Relaxed point defects in Cs2Cd3Te4 (Ibam)

Each is one defect in a periodic cell, named by the atoms that it adds and removes. Nearby atoms may have rearranged, and its site needn't be the most stable one. Unless it was free, the lattice is the bulk crystal's, which may come from another functional.

Te in place of one Cs atom (Cd18Cs11Te25, charge -3), loosely relaxed in r2SCAN+rVV10:
54
Lattice="0 13.1246 0 10.0734 6.5623 -7.7468 -10.0734 6.5623 -7.7468" pbc="T T T"
Te -1.4 21.467 -13.452
Te -1.917 14.835 -13.271
Te 1.492 18.027 -13.268
Te 1.85 11.391 -13.198
Cd -3.28 22.689 -11.786
Cd -0.001 16.103 -11.687
Cd -3.424 13.112 -11.609
Cd 3.349 13.158 -11.576
Cd -3.437 16.668 -11.628
Cd 3.338 16.717 -11.613
Cd -0.002 19.745 -11.638
Cd 3.349 22.653 -11.582
Cd 0.001 10.127 -11.547
Te -5.112 21.46 -10.157
Te 4.908 11.413 -9.95
Te -1.588 18.009 -10.005
Te -1.865 11.456 -9.909
Te -4.955 14.813 -9.928
Te 1.782 14.851 -9.875
Te 5.162 17.968 -9.875
Te 1.505 21.37 -9.848
Cs -1.917 8.254 -7.872
Te -8.257 8 -7.805
Cs 4.896 8.16 -7.775
Cs -5.52 11.257 -7.794
Cs 8.489 11.333 -7.784
Cs -8.221 14.774 -7.763
Cs -5.236 18.381 -7.806
Cs 8.934 18.489 -7.84
Cs 1.52 11.604 -7.713
Cs 5.224 14.707 -7.732
Cs -1.68 14.812 -7.653
Cs 1.676 17.999 -7.678
Te -1.809 5.078 -5.83
Te 5.2 4.878 -5.664
Te 1.465 8.22 -5.749
Te -1.879 11.396 -5.593
Te 4.859 11.385 -5.648
Te -4.987 14.781 -5.622
Te -5.141 8.321 -5.427
Te 1.582 14.88 -5.296
Cd -3.322 3.643 -4.059
Cd -0.174 6.471 -4.07
Cd 3.288 9.436 -3.984
Cd -0.008 10.014 -3.975
Cd 3.362 13.127 -3.955
Cd 3.303 3.673 -3.949
Cd -3.457 13.083 -3.931
Cd -3.314 9.528 -3.752
Cd 0.753 2.148 -2.457
Te 1.864 11.304 -2.356
Te 1.502 5.085 -2.337
Te -2.088 14.933 -2.31
Te -1.451 8.239 -2.137

Te in place of one Cs atom (Cd18Cs11Te25, charge -2, atomic moments summing to 0.5 μB), loosely relaxed in r2SCAN+rVV10:
54
Lattice="0 13.1246 0 10.0734 6.5623 -7.7468 -10.0734 6.5623 -7.7468" pbc="T T T"
Te -1.434 21.453 -13.435
Te -1.88 14.836 -13.292
Te 1.501 17.982 -13.314
Te 1.831 11.384 -13.217
Cd -3.273 22.724 -11.758
Cd -0.007 16.111 -11.652
Cd -0.005 19.717 -11.665
Cd -0.005 10.127 -11.557
Cd -3.403 13.146 -11.603
Cd 3.325 13.166 -11.594
Cd -3.393 16.677 -11.642
Cd 3.319 16.719 -11.595
Cd 3.35 22.672 -11.592
Te -5.073 21.453 -10.118
Te 4.894 11.439 -9.967
Te -1.576 18.024 -9.991
Te -1.849 11.476 -9.907
Te -4.931 14.849 -9.907
Te 1.786 14.858 -9.863
Te 5.165 17.972 -9.893
Te 1.501 21.36 -9.88
Te -8.372 7.566 -8.132
Cs 4.854 8.163 -7.778
Cs -1.883 8.263 -7.835
Cs -5.345 11.399 -7.779
Cs 8.383 11.42 -7.767
Cs -8.247 14.77 -7.759
Cs -5.094 18.288 -7.77
Cs 8.681 18.308 -7.812
Cs 1.523 11.577 -7.731
Cs 5.188 14.727 -7.733
Cs 1.703 18.045 -7.672
Cs -1.628 14.815 -7.641
Te -1.729 5.067 -5.787
Te 4.876 11.382 -5.654
Te 5.192 4.901 -5.628
Te 1.464 8.243 -5.642
Te -1.862 11.42 -5.561
Te -4.976 14.814 -5.631
Te -5.229 8.337 -5.515
Te 1.643 14.872 -5.343
Cd -3.321 3.665 -4.05
Cd -0.137 6.439 -3.981
Cd 3.351 9.469 -3.978
Cd 3.425 13.141 -3.966
Cd 3.337 3.651 -3.909
Cd -0.01 10.082 -3.898
Cd -3.47 13.115 -3.931
Cd -3.365 9.524 -3.833
Cd 0.636 15.339 -2.649
Te -2.132 14.953 -2.26
Te 1.521 4.995 -2.235
Te -1.498 8.259 -2.174
Te 1.89 11.397 -2.248

Te in place of one Cd atom (Cd17Cs12Te25, charge +2), relaxed in r2SCAN+rVV10:
54
Lattice="0 13.1246 0 10.0734 6.5623 -7.7468 -10.0734 6.5623 -7.7468" pbc="T T T"
Te -1.795 14.793 -13.366
Te 1.547 18.01 -13.4
Te 1.844 11.362 -13.335
Te -1.428 21.453 -13.298
Cd 0.004 16.163 -11.756
Cd -3.319 16.676 -11.658
Cd -3.307 13.125 -11.618
Te 3.389 13.11 -11.632
Cd 3.357 16.912 -11.641
Cd 0.041 19.681 -11.626
Cd 3.364 22.451 -11.607
Cd -3.315 22.695 -11.592
Cd 0.01 10.083 -11.501
Te -4.848 14.845 -9.967
Te -1.431 17.913 -9.95
Te 4.871 11.321 -9.863
Te -1.787 11.451 -9.884
Te 1.834 14.87 -9.94
Te 5.148 18.011 -9.867
Te -5.172 21.394 -9.93
Te 1.548 21.357 -9.857
Cs -8.567 8.178 -7.879
Cs -5.175 11.576 -7.903
Cs -8.251 14.673 -7.902
Cs -4.852 18.083 -7.891
Cs -1.769 8.154 -7.78
Cs 8.482 18.095 -7.8
Cs 8.288 11.529 -7.715
Cs -1.579 14.711 -7.706
Cs 4.907 8.108 -7.594
Cs 1.502 11.506 -7.616
Cs 5.212 14.75 -7.621
Cs 1.811 18.131 -7.599
Te -1.576 4.891 -5.596
Te -5.186 8.364 -5.618
Te -1.919 11.366 -5.552
Te 4.906 11.424 -5.574
Te -4.907 14.823 -5.642
Te 1.826 14.829 -5.582
Te 5.228 4.845 -5.528
Te 1.495 8.283 -5.525
Cd -3.364 3.523 -3.963
Cd 3.358 3.555 -3.879
Cd -0.049 6.564 -3.87
Cd 3.361 9.575 -3.874
Cd -3.406 13.123 -3.887
Cd 3.358 13.124 -3.877
Cd -0.036 16.124 -3.914
Cd -3.366 9.604 -3.76
Cd -0.038 10.122 -3.842
Te 1.489 4.835 -2.222
Te 1.817 11.42 -2.171
Te -1.913 14.862 -2.207
Te -1.573 8.234 -2.138

Te in place of one Cd atom (Cd17Cs12Te25, charge +1, atomic moments summing to 0.6 μB), relaxed in r2SCAN+rVV10:
54
Lattice="0 13.1246 0 10.0734 6.5623 -7.7468 -10.0734 6.5623 -7.7468" pbc="T T T"
Te -1.795 14.825 -13.309
Te 1.529 18.026 -13.343
Te -1.469 21.457 -13.323
Te 1.782 24.41 -13.329
Te 3.801 12.813 -11.979
Cd -3.339 16.703 -11.652
Cd -3.331 13.134 -11.619
Cd 0.029 16.136 -11.625
Cd 3.327 16.783 -11.599
Cd 0.003 19.692 -11.636
Cd 3.36 22.435 -11.565
Cd -3.346 22.69 -11.616
Cd -0.039 10.087 -11.485
Te 1.904 14.801 -9.998
Te -4.87 14.859 -9.958
Te -1.847 11.441 -9.874
Te -1.509 17.985 -9.941
Te 5.154 18.044 -9.904
Te -5.191 21.399 -9.94
Te 1.497 21.358 -9.846
Te 4.859 11.226 -9.744
Cs -5.197 11.63 -7.871
Cs -8.263 14.674 -7.879
Cs -8.547 8.186 -7.789
Cs -1.533 14.751 -7.769
Cs -4.879 18.101 -7.834
Cs 8.467 18.099 -7.785
Cs -1.8 8.17 -7.725
Cs 1.515 11.536 -7.686
Cs 8.289 11.533 -7.707
Cs 5.164 14.757 -7.713
Cs 1.772 18.083 -7.688
Cs 4.917 8.087 -7.589
Te -5.177 8.547 -5.72
Te -1.851 11.443 -5.57
Te 4.883 11.429 -5.588
Te 1.823 14.837 -5.588
Te -4.874 14.851 -5.602
Te -1.599 4.867 -5.539
Te 5.199 4.853 -5.536
Te 1.499 8.278 -5.544
Cd 3.34 3.562 -3.877
Cd -0.042 6.567 -3.873
Cd 3.347 9.585 -3.878
Cd -0.026 10.139 -3.86
Cd -3.365 13.146 -3.874
Cd 3.35 13.13 -3.884
Cd -0.024 16.111 -3.894
Cd -3.355 3.511 -3.828
Cd -3.365 9.667 -3.823
Te 1.49 4.846 -2.203
Te -1.592 8.261 -2.181
Te 1.815 11.433 -2.171
Te -1.825 14.811 -2.161

Cs in place of one Te atom (Cd18Cs13Te23, charge +1), loosely relaxed in r2SCAN+rVV10:
54
Lattice="0 13.1246 0 10.0734 6.5623 -7.7468 -10.0734 6.5623 -7.7468" pbc="T T T"
Te 1.811 24.481 -13.43
Te -1.355 21.071 -13.32
Te -1.632 15.006 -13.214
Cd -3.164 13.18 -11.66
Cd -3.214 22.557 -11.694
Cd 3.415 22.708 -11.738
Cd 0.129 23.016 -11.728
Cd 3.153 13.133 -11.643
Cd -3.29 16.74 -11.579
Cd 0.212 16.496 -11.547
Cd -0.201 19.356 -11.346
Cd 2.999 16.443 -11.202
Te -1.627 11.319 -10.084
Te 1.673 21.169 -10.09
Te 4.79 11.435 -9.997
Te -4.874 14.812 -10.001
Te 5.001 18.047 -10.006
Te -5.123 21.33 -10.006
Te 1.62 14.503 -9.699
Te -1.773 17.932 -9.565
Cs -4.8 11.453 -8.244
Cs -8.396 15.008 -8.235
Cs -8.606 8.037 -7.868
Cs 8.109 11.496 -7.891
Cs -1.809 8.149 -7.69
Cs 4.927 8.129 -7.667
Cs 1.567 11.304 -7.681
Cs -1.556 14.653 -7.7
Cs 5.079 14.745 -7.747
Cs 1.743 18.047 -7.733
Cs -5.074 18.148 -7.744
Cs 8.441 18.062 -7.679
Cs -7.392 12.478 -5.691
Te -4.749 14.957 -5.711
Te -5.594 8.536 -5.585
Te -1.952 11.389 -5.645
Te 4.955 11.399 -5.617
Te 5.279 4.814 -5.468
Te -1.485 4.852 -5.472
Te 1.502 8.181 -5.492
Te 1.823 14.929 -5.531
Cd -3.564 9.615 -3.959
Cd 3.402 9.583 -3.957
Cd -0.098 10.114 -3.967
Cd 3.421 13.154 -4.02
Cd -3.41 13.139 -3.949
Cd -3.353 3.608 -3.823
Cd 3.356 3.584 -3.792
Cd -0.013 16.097 -3.774
Cd -0.039 6.537 -3.74
Te 1.772 11.508 -2.396
Te -1.715 8.328 -2.259
Te -1.91 14.762 -2.168
Te 1.522 4.849 -1.977

Cs in place of one Te atom (Cd18Cs13Te23, charge +3), relaxed in r2SCAN+rVV10:
54
Lattice="0 13.1246 0 10.0734 6.5623 -7.7468 -10.0734 6.5623 -7.7468" pbc="T T T"
Te 1.847 24.494 -13.565
Te -1.692 14.973 -13.466
Te -1.422 21.352 -13.463
Cs 2.414 18.772 -12.769
Cd 0.091 10.189 -11.76
Cd 3.277 13.001 -11.818
Cd -3.247 13.215 -11.709
Cd -3.35 16.751 -11.732
Cd 3.302 22.721 -11.71
Cd -3.254 22.764 -11.691
Cd -0.235 15.586 -11.267
Cd -0.698 20.052 -11.196
Cd 3.708 15.995 -10.883
Te -1.659 11.499 -10.05
Te 4.757 11.431 -10.003
Te -4.764 14.902 -9.999
Te 1.495 21.342 -9.981
Te -5.03 21.358 -10.003
Te -1.453 17.803 -9.885
Te 5.122 18.067 -9.856
Te 1.739 14.472 -9.766
Cs -8.25 14.877 -8.15
Cs -4.903 11.56 -8.136
Cs -8.533 8.029 -7.994
Cs 8.079 11.559 -7.985
Cs -4.879 18.111 -7.798
Cs 8.493 18.113 -7.788
Cs 4.845 8.179 -7.718
Cs -1.836 8.151 -7.582
Cs 1.539 11.378 -7.58
Cs 1.769 18.076 -7.625
Cs -1.563 14.697 -7.518
Cs 5.182 14.74 -7.541
Te 4.911 11.437 -5.666
Te -5.493 8.521 -5.636
Te -1.878 11.402 -5.63
Te -4.987 14.769 -5.645
Te -1.562 4.857 -5.488
Te 5.206 4.906 -5.503
Te 1.512 8.173 -5.476
Te 1.842 14.91 -5.507
Cd -3.381 9.6 -3.999
Cd -3.39 13.106 -3.954
Cd -3.44 3.537 -3.876
Cd 3.404 9.575 -3.938
Cd -0.023 10.119 -3.913
Cd 3.432 13.151 -3.942
Cd 3.368 3.593 -3.785
Cd -0.046 6.526 -3.759
Cd -0.036 16.109 -3.801
Te 1.85 11.45 -2.309
Te -1.658 8.319 -2.22
Te -1.952 14.789 -2.2
Te 1.494 4.819 -2.009

Cs in place of one Te atom (Cd18Cs13Te23, charge -1), relaxed in r2SCAN+rVV10:
54
Lattice="0 13.1246 0 10.0734 6.5623 -7.7468 -10.0734 6.5623 -7.7468" pbc="T T T"
Te -1.468 21.184 -13.273
Te 1.78 11.337 -13.248
Te -1.756 14.984 -13.153
Cs 2.435 19.549 -13.092
Cd 3.2 16.23 -12.505
Cd 0.498 16.517 -11.941
Cd -3.295 13.144 -11.651
Cd -3.332 22.617 -11.688
Cd 0.017 9.894 -11.58
Cd 3.345 13.123 -11.548
Cd -0.568 19.018 -11.474
Cd 3.434 22.779 -11.493
Cd -3.239 16.716 -11.373
Te 4.886 17.928 -10.306
Te -1.816 11.352 -9.993
Te 1.585 21.275 -9.952
Te -5.192 21.367 -9.974
Te -4.968 14.685 -9.909
Te 1.729 14.701 -9.909
Te 4.911 11.435 -9.777
Te -2.128 18.191 -9.31
Cs -8.426 15.062 -8.248
Cs 1.653 18.003 -7.976
Cs -1.535 14.73 -7.855
Cs -4.97 11.335 -7.841
Cs 5.066 14.826 -7.845
Cs -5.346 17.926 -7.829
Cs -8.485 8.025 -7.738
Cs 4.913 8.089 -7.71
Cs -1.661 8.266 -7.674
Cs 1.57 11.484 -7.706
Cs 8.221 11.489 -7.706
Cs 8.443 18.096 -7.614
Te -4.831 7.712 -5.632
Te -1.885 11.475 -5.611
Te 1.84 14.94 -5.571
Te 5.166 4.848 -5.539
Te 1.549 8.189 -5.452
Te 4.998 11.375 -5.523
Te -4.703 15.025 -5.514
Te -1.397 4.848 -5.391
Cd -3.505 9.545 -3.984
Cd -0.092 10.102 -3.965
Cd 3.424 13.173 -4.031
Cd 3.427 9.597 -3.887
Cd 3.336 3.607 -3.765
Cd -3.367 13.128 -3.813
Cd 0.037 16.086 -3.751
Cd -3.271 3.666 -3.704
Cd 0.014 6.55 -3.675
Te 1.723 11.555 -2.391
Te -1.635 8.356 -2.174
Te -1.806 14.765 -2.073
Te 1.545 4.855 -1.907

Cs in place of one Te atom (Cd18Cs13Te23, charge +2, atomic moments summing to 0.4 μB), loosely relaxed in r2SCAN+rVV10:
54
Lattice="0 13.1246 0 10.0734 6.5623 -7.7468 -10.0734 6.5623 -7.7468" pbc="T T T"
Te -1.421 21.312 -13.473
Te 1.861 24.515 -13.516
Te -1.568 14.953 -13.31
Cs 2.282 19.101 -13.073
Cd 0.097 10.155 -11.776
Cd 3.262 13.047 -11.674
Cd -3.166 13.194 -11.678
Cd -3.276 16.699 -11.718
Cd -3.266 22.716 -11.723
Cd 3.353 22.739 -11.736
Cd 0.21 16.003 -11.404
Cd 3.123 16.252 -11.278
Cd -0.716 20.06 -11.153
Te -1.674 11.381 -10.034
Te 4.804 11.366 -9.981
Te -4.78 14.871 -10.012
Te 4.959 17.991 -10.016
Te 1.527 21.346 -10.003
Te -5.049 21.352 -10.023
Te -1.491 17.836 -9.831
Te 1.745 14.389 -9.636
Cs -8.279 14.94 -8.258
Cs -4.905 11.507 -8.12
Cs 8.105 11.499 -7.955
Cs -8.516 8.036 -7.943
Cs -4.9 18.099 -7.812
Cs 8.445 18.112 -7.79
Cs 4.896 8.127 -7.724
Cs 5.138 14.761 -7.702
Cs 1.788 18.06 -7.701
Cs 1.541 11.297 -7.557
Cs -1.547 14.647 -7.618
Cs -1.857 8.114 -7.523
Te 4.961 11.403 -5.66
Te -4.886 14.85 -5.701
Te -5.45 8.395 -5.616
Te -1.932 11.379 -5.605
Te -1.52 4.804 -5.502
Te 5.232 4.91 -5.504
Te 1.525 8.144 -5.46
Te 1.857 14.918 -5.518
Cd 3.43 9.578 -3.963
Cd 3.467 13.157 -4.003
Cd -3.394 3.528 -3.872
Cd -3.522 9.581 -3.93
Cd -0.062 10.098 -3.939
Cd -3.46 13.089 -3.945
Cd 3.372 3.607 -3.801
Cd -0.054 6.493 -3.759
Cd -0.016 16.06 -3.79
Te 1.83 11.489 -2.395
Te -1.667 8.304 -2.243
Te -1.931 14.735 -2.207
Te 1.502 4.814 -1.998

Cs in place of one Cd atom (Cd17Cs13Te24, charge -1), relaxed in r2SCAN+rVV10:
54
Lattice="0 13.1246 0 10.0734 6.5623 -7.7468 -10.0734 6.5623 -7.7468" pbc="T T T"
Te 1.605 17.923 -13.345
Te 1.912 11.634 -13.161
Te -1.427 21.401 -13.231
Cd -3.649 13.235 -11.855
Cd -3.317 16.704 -11.697
Cd -3.367 22.751 -11.679
Cd 0.002 10.202 -11.628
Cs 0.003 14.708 -11.642
Cd -0.001 19.435 -11.627
Cd 3.369 22.745 -11.572
Cd 3.315 16.682 -11.545
Cd 3.649 13.216 -11.39
Te -1.906 11.632 -10.097
Te 5.285 17.996 -9.972
Te 1.427 21.401 -10.019
Te -4.942 14.817 -9.896
Te -1.594 17.915 -9.901
Te -5.173 21.455 -9.945
Te 5.012 11.3 -9.832
Te 2.55 14.906 -9.417
Cs 4.529 8.038 -7.971
Cs -8.47 8.225 -7.873
Cs -1.812 8.217 -7.873
Cs 1.587 11.545 -7.77
Cs 8.353 11.549 -7.759
Cs -4.907 18.11 -7.796
Cs 1.718 18.102 -7.755
Cs -5.165 11.549 -7.705
Cs 8.491 18.118 -7.713
Cs -8.255 14.78 -7.635
Cs -1.584 14.782 -7.625
Cs 5.533 14.621 -7.542
Te 7.503 8.374 -6.084
Te 5.059 17.879 -5.661
Te -1.538 4.945 -5.564
Te -5.133 8.248 -5.598
Te 1.506 8.321 -5.565
Te -1.807 11.438 -5.645
Te -4.9 14.885 -5.554
Te 4.794 11.458 -5.526
Te 1.763 14.826 -5.537
Cd -3.293 3.542 -3.877
Cd 3.295 3.553 -3.874
Cd 0.003 6.62 -3.867
Cd -3.344 9.573 -3.917
Cd -0.002 10.2 -3.884
Cd -3.32 13.138 -3.912
Cd 0.003 16.198 -3.871
Cd 3.351 9.585 -3.839
Cd 3.315 13.155 -3.845
Te 1.547 4.942 -2.173
Te -1.499 8.33 -2.179
Te -1.759 14.805 -2.226
Te 1.798 11.445 -2.124

Cd in place of one Te atom (Cd19Cs12Te23, charge +2), relaxed in r2SCAN+rVV10:
54
Lattice="0 13.1246 0 10.0734 6.5623 -7.7468 -10.0734 6.5623 -7.7468" pbc="T T T"
Te 1.823 11.453 -13.371
Te -1.698 14.893 -13.371
Te -1.253 21.074 -13.27
Cd 2.753 16.886 -11.793
Cd 0.094 9.957 -11.72
Cd -3.194 13.09 -11.659
Cd 3.282 13.244 -11.691
Cd -3.344 16.745 -11.695
Cd 0.382 19.214 -11.722
Cd 3.248 19.636 -11.668
Cd -3.193 22.484 -11.678
Cd 3.35 22.936 -11.6
Cd -0.192 15.847 -11.293
Te -1.685 11.304 -10.017
Te 4.85 11.564 -9.96
Te -4.798 14.828 -10.039
Te -5.147 21.333 -10.007
Te -1.489 17.988 -9.946
Te 5.032 18.052 -9.941
Te 1.665 21.34 -9.881
Te 1.893 14.883 -9.819
Cs -5.072 11.528 -8.058
Cs -8.567 8.077 -8.009
Cs 8.191 11.548 -7.865
Cs -8.305 14.745 -7.949
Cs -4.988 18.061 -7.817
Cs -1.884 8.115 -7.735
Cs 1.541 11.509 -7.698
Cs -1.581 14.658 -7.7
Cs 5.18 14.742 -7.682
Cs 8.54 17.987 -7.733
Cs 4.947 8.147 -7.63
Cs 1.776 18.07 -7.601
Te -5.61 8.601 -5.664
Te -1.658 4.772 -5.588
Te 1.423 8.233 -5.584
Te -1.94 11.403 -5.642
Te 4.862 11.384 -5.636
Te -5.078 14.696 -5.555
Te 1.824 14.833 -5.555
Te 5.354 4.745 -5.535
Cd 3.339 9.493 -3.951
Cd -3.615 9.623 -3.996
Cd 3.39 3.554 -3.881
Cd -0.15 6.547 -3.899
Cd -0.111 10.11 -3.932
Cd -3.266 13.085 -3.854
Cd 3.358 13.08 -3.925
Cd -0.029 16.11 -3.892
Cd -3.411 3.58 -3.777
Te -1.766 8.301 -2.319
Te 1.793 11.356 -2.284
Te 1.483 4.871 -2.215
Te -1.893 14.838 -2.175

Cd in place of one Te atom (Cd19Cs12Te23, charge +4), loosely relaxed in r2SCAN+rVV10:
54
Lattice="0 13.1246 0 10.0734 6.5623 -7.7468 -10.0734 6.5623 -7.7468" pbc="T T T"
Te 1.841 24.616 -13.575
Te -1.469 21.37 -13.498
Te -1.735 14.863 -13.417
Cd -0.016 10.242 -11.948
Cd 3.287 22.992 -11.784
Cd -3.259 13.09 -11.669
Cd 3.283 13.104 -11.743
Cd -3.393 16.673 -11.729
Cd -3.324 22.653 -11.683
Cd -0.522 19.885 -11.441
Cd -0.235 15.656 -11.314
Cd 3.686 19.931 -11.254
Cd 3.557 16.271 -11.233
Te 1.559 21.291 -10.073
Te -1.665 11.336 -10.028
Te 4.75 11.454 -9.955
Te -4.806 14.813 -10.012
Te -5.138 21.333 -10.016
Te -1.488 17.839 -9.946
Te 5.154 18.041 -9.856
Te 1.814 14.685 -9.807
Cs -8.572 8.097 -8.077
Cs -5.063 11.505 -8.108
Cs -8.293 14.727 -8.012
Cs 8.121 11.546 -7.891
Cs -4.933 18.048 -7.905
Cs 8.515 18.099 -7.83
Cs -1.854 8.069 -7.739
Cs 1.552 11.427 -7.642
Cs -1.597 14.651 -7.626
Cs 5.098 14.7 -7.577
Cs 1.73 18.032 -7.571
Cs 4.878 8.16 -7.512
Te -5.491 8.457 -5.723
Te -1.87 11.333 -5.706
Te -1.685 4.795 -5.568
Te 1.445 8.185 -5.563
Te 4.855 11.394 -5.619
Te -5.045 14.661 -5.596
Te 5.218 4.823 -5.537
Te 1.755 14.803 -5.511
Cd -3.343 9.404 -4.194
Cd -3.091 13.058 -3.952
Cd 3.319 3.542 -3.865
Cd -0.138 6.526 -3.873
Cd 3.339 9.491 -3.924
Cd -0.036 10.077 -3.924
Cd 3.343 13.082 -3.914
Cd -0.079 16.122 -3.862
Cd -3.444 3.582 -3.798
Te -1.726 8.3 -2.262
Te 1.802 11.359 -2.274
Te 1.437 4.848 -2.17
Te -1.971 14.83 -2.166

Cd in place of one Te atom (Cd19Cs12Te23, charge -2), relaxed in r2SCAN+rVV10:
54
Lattice="0 13.1246 0 10.0734 6.5623 -7.7468 -10.0734 6.5623 -7.7468" pbc="T T T"
Cd 1.97 18.621 -13.549
Te 1.833 11.409 -13.267
Te -1.705 21.42 -13.349
Te -1.689 14.985 -13.167
Cd 3.307 16.665 -12.113
Cd -0.18 19.342 -11.915
Cd -0.028 9.969 -11.69
Cd -3.294 13.193 -11.673
Cd 0.454 16.516 -11.678
Cd 3.347 22.622 -11.618
Cd -3.451 22.738 -11.633
Cd 3.32 13.157 -11.495
Cd -3.247 16.755 -11.498
Te 1.469 21.206 -10.096
Te -1.808 11.402 -10.009
Te 5.123 17.888 -10.021
Te 4.888 11.33 -9.889
Te -4.896 14.802 -9.927
Te -5.251 21.422 -9.908
Te 1.764 14.609 -9.725
Te -1.733 18.15 -9.679
Cs 1.778 18.029 -7.964
Cs -8.304 14.96 -7.899
Cs 1.542 11.352 -7.784
Cs -4.984 11.506 -7.828
Cs -1.534 14.756 -7.842
Cs 5.092 14.754 -7.766
Cs -4.986 17.989 -7.753
Cs 4.928 8.143 -7.731
Cs -1.758 8.209 -7.734
Cs 8.236 11.571 -7.709
Cs 8.459 18.141 -7.668
Cs -8.416 8.248 -7.484
Te -4.991 7.946 -5.552
Te -1.822 11.428 -5.578
Te -4.836 14.815 -5.56
Te 1.818 14.912 -5.556
Te -1.457 4.824 -5.479
Te 5.077 4.966 -5.536
Te 1.557 8.201 -5.504
Te 4.925 11.409 -5.53
Cd -3.346 3.525 -3.857
Cd -3.406 9.53 -3.911
Cd 3.386 9.593 -3.857
Cd -0.001 10.116 -3.898
Cd 3.375 13.181 -3.942
Cd 3.294 3.631 -3.802
Cd 0.007 6.533 -3.764
Cd -3.367 13.087 -3.823
Cd 0.035 16.116 -3.753
Te -1.539 8.311 -2.166
Te 1.801 11.518 -2.247
Te -1.812 14.781 -2.11
Te 1.512 4.87 -1.986

Cd in place of one Te atom (Cd19Cs12Te23, charge -4), loosely relaxed in r2SCAN+rVV10:
54
Lattice="0 13.1246 0 10.0734 6.5623 -7.7468 -10.0734 6.5623 -7.7468" pbc="T T T"
Cd 1.411 18.04 -14.038
Te -1.632 21.342 -13.251
Te 1.833 11.384 -13.196
Te -1.819 14.85 -13.197
Cd 1.104 16.155 -11.988
Cd 3.259 18.366 -12.022
Cd -3.487 22.737 -11.756
Cd -3.454 13.148 -11.713
Cd 0.247 19.134 -11.719
Cd -0.043 9.925 -11.598
Cd 3.378 13.291 -11.585
Cd -3.123 16.692 -11.494
Cd 3.352 22.712 -11.467
Te -1.924 11.384 -10.023
Te -5.285 21.404 -10.013
Te 4.97 11.448 -9.909
Te -4.94 14.748 -9.854
Te 1.505 8.342 -9.778
Te 5.378 17.929 -9.756
Te 1.848 14.521 -9.665
Te -1.774 18.184 -9.673
Cs 1.76 17.97 -8.123
Cs -1.554 14.732 -7.947
Cs 4.953 8.176 -7.764
Cs -5.118 11.43 -7.804
Cs -8.441 8.04 -7.728
Cs -1.804 8.233 -7.74
Cs 8.153 11.523 -7.665
Cs 5.146 14.72 -7.689
Cs -8.336 14.839 -7.702
Cs -5.005 17.962 -7.723
Cs 1.56 11.391 -7.609
Cs 8.523 18.103 -7.513
Te -5.065 8.039 -5.699
Te -1.447 4.808 -5.569
Te 4.946 4.94 -5.619
Te -1.876 11.444 -5.588
Te 1.755 14.77 -5.622
Te 1.529 8.184 -5.489
Te 4.916 11.328 -5.461
Te -4.846 14.827 -5.414
Cd 3.208 3.58 -3.908
Cd -3.624 9.554 -3.929
Cd -0.097 10.066 -3.907
Cd 3.311 13.098 -3.933
Cd 0.049 16.123 -3.853
Cd -3.29 3.578 -3.838
Cd -0.032 6.503 -3.779
Cd 3.372 9.504 -3.814
Cd -3.279 13.092 -3.739
Te -1.635 8.274 -2.226
Te 1.747 11.405 -2.23
Te 1.498 4.833 -2.055
Te -1.729 14.823 -2.103

Cd in place of one Te atom (Cd19Cs12Te23, charge +3, atomic moments summing to 0.4 μB), relaxed in r2SCAN+rVV10:
54
Lattice="0 13.1246 0 10.0734 6.5623 -7.7468 -10.0734 6.5623 -7.7468" pbc="T T T"
Te 1.868 11.48 -13.47
Te -1.699 14.88 -13.393
Te -1.413 21.335 -13.443
Cd 0.038 10.182 -11.842
Cd -3.23 13.102 -11.671
Cd 3.334 13.162 -11.689
Cd -3.38 16.686 -11.728
Cd -3.291 22.64 -11.685
Cd 3.339 22.912 -11.721
Cd 3.209 16.648 -11.627
Cd 3.278 19.513 -11.629
Cd -0.371 19.84 -11.405
Cd -0.177 15.729 -11.31
Te -1.682 11.339 -10.003
Te -4.807 14.812 -10.026
Te -5.128 21.341 -10.022
Te 1.644 21.271 -10.009
Te 4.78 11.446 -9.928
Te -1.508 17.857 -9.922
Te 5.141 18.013 -9.871
Te 1.914 14.821 -9.84
Cs -8.513 8.109 -8.01
Cs -5.083 11.497 -8.035
Cs -8.284 14.748 -7.997
Cs 8.173 11.552 -7.872
Cs -4.947 18.039 -7.86
Cs 8.557 18.084 -7.815
Cs -1.896 8.113 -7.665
Cs 1.527 11.488 -7.659
Cs 5.162 14.726 -7.666
Cs 4.918 8.154 -7.635
Cs -1.598 14.639 -7.636
Cs 1.762 18.058 -7.612
Te -5.411 8.426 -5.672
Te -1.673 4.773 -5.57
Te 5.275 4.829 -5.565
Te 1.448 8.214 -5.59
Te -1.906 11.382 -5.622
Te 4.869 11.394 -5.644
Te 1.815 14.835 -5.561
Te -5.098 14.605 -5.55
Cd 3.349 9.502 -3.952
Cd -3.476 9.561 -3.977
Cd 3.37 3.564 -3.889
Cd -0.124 6.532 -3.898
Cd -0.054 10.093 -3.925
Cd -3.233 13.084 -3.857
Cd 3.368 13.097 -3.94
Cd -0.028 16.109 -3.886
Cd -3.414 3.572 -3.763
Te -1.675 8.287 -2.259
Te 1.823 11.378 -2.292
Te 1.481 4.858 -2.202
Te -1.889 14.842 -2.167
